Relaxed structures: SrHfO3/YInO3 on YInO3(001)

Each layer is strained to the substrate's lattice, and an alloy is one ordered cell. In a superlattice, the layers' middles were held while the interfaces relaxed.

A superlattice of the two layers (Hf11In13O72Sr11Y13), relaxed in r2SCAN:
120
Lattice="5.676 0 0 0 5.676 0 0 0 49.0053" pbc="T T T"
O 3.855 0.953 0.246
O 4.727 3.841 0.258
O 0.343 0.089 2.043
Sr 5.666 2.666 2.121
O 2.46 2.939 2.097
Sr 2.829 5.491 2.115
O 4.003 1.157 3.877
O 4.506 3.999 3.887
Hf 2.831 2.828 4.13
Hf 5.67 5.666 4.146
O 1.169 1.651 4.416
O 1.657 4.497 4.417
Sr 2.813 0.148 6.21
O 3.179 2.757 6.21
Sr 0.017 2.983 6.211
O 5.328 5.599 6.207
O 1.165 1.673 8.013
O 1.673 4.511 8.013
Hf 0 0 8.276
Hf 2.838 2.838 8.276
O 4.003 1.165 8.538
O 4.511 4.003 8.538
O 0.342 0.076 10.344
Sr 5.656 2.689 10.344
O 2.496 2.914 10.344
Sr 2.858 5.527 10.344
O 4.003 1.165 12.151
O 4.511 4.003 12.151
Hf 0 0 12.413
Hf 2.838 2.838 12.413
O 1.165 1.673 12.676
O 1.673 4.511 12.676
Sr 2.818 0.149 14.482
O 3.18 2.762 14.482
Sr 0.02 2.987 14.482
O 5.334 5.6 14.482
O 1.175 1.665 16.282
O 1.665 4.505 16.263
Hf 2.831 2.843 16.552
Hf 0.006 5.671 16.554
O 4.022 1.187 16.83
O 4.496 4.018 16.814
O 0.383 0.065 18.622
Sr 5.645 2.661 18.578
O 2.447 2.956 18.622
Sr 2.866 5.532 18.595
O 4.035 1.197 20.305
O 4.544 4.005 20.319
Hf 5.645 0.015 20.7
Hf 2.878 2.877 20.691
O 1.238 1.627 21.019
O 1.737 4.58 21.144
O 3.368 2.547 22.645
Y 2.754 0.334 22.738
O 4.991 5.55 22.671
Sr 0.066 3.067 22.77
O 1.292 1.576 24.145
O 1.93 4.641 24.265
In 2.859 2.817 24.788
In 0.098 5.638 24.785
O 4.675 3.893 25.293
O 4.06 1.125 25.354
Y 2.972 5.353 26.715
O 0.843 0.387 26.819
Y 5.569 2.492 26.811
O 2.036 3.23 26.783
O 3.913 1.09 28.193
O 4.551 3.953 28.161
In 2.826 2.844 28.804
In 5.667 5.67 28.809
O 1.061 1.759 29.396
O 1.711 4.562 29.447
Y 2.727 0.326 30.824
O 3.639 2.445 30.822
Y 0.107 3.17 30.841
O 4.855 5.281 30.83
O 1.08 1.756 32.262
O 1.758 4.594 32.262
In 0 0 32.853
In 2.838 2.838 32.853
O 3.918 1.082 33.444
O 4.596 3.92 33.444
O 0.806 0.392 34.872
Y 5.575 2.509 34.872
O 2.032 3.23 34.872
Y 2.939 5.347 34.872
O 3.918 1.082 36.3
O 4.596 3.92 36.3
In 0 0 36.891
In 2.838 2.838 36.891
O 1.08 1.756 37.482
O 1.758 4.594 37.482
Y 2.737 0.329 38.91
O 3.644 2.446 38.91
Y 0.101 3.167 38.91
O 4.87 5.284 38.91
O 1.082 1.757 40.337
O 1.753 4.589 40.331
In 0.01 0.001 40.931
In 2.833 2.84 40.932
O 3.93 1.092 41.515
O 4.584 3.934 41.529
O 0.838 0.402 42.948
Y 5.557 2.508 42.948
O 2.023 3.24 42.956
Y 2.976 5.349 42.952
O 3.969 1.108 44.347
O 4.596 3.939 44.373
In 2.829 2.835 44.96
In 0.041 5.67 44.958
O 1.111 1.729 45.622
O 1.766 4.579 45.62
O 3.62 2.471 46.945
Y 0.088 3.146 47.034
O 4.941 5.332 46.994
Y 2.751 0.337 47.055
O 1.096 1.64 48.478
O 1.663 4.55 48.482
In 2.881 2.849 48.987
Hf 5.599 5.663 48.993
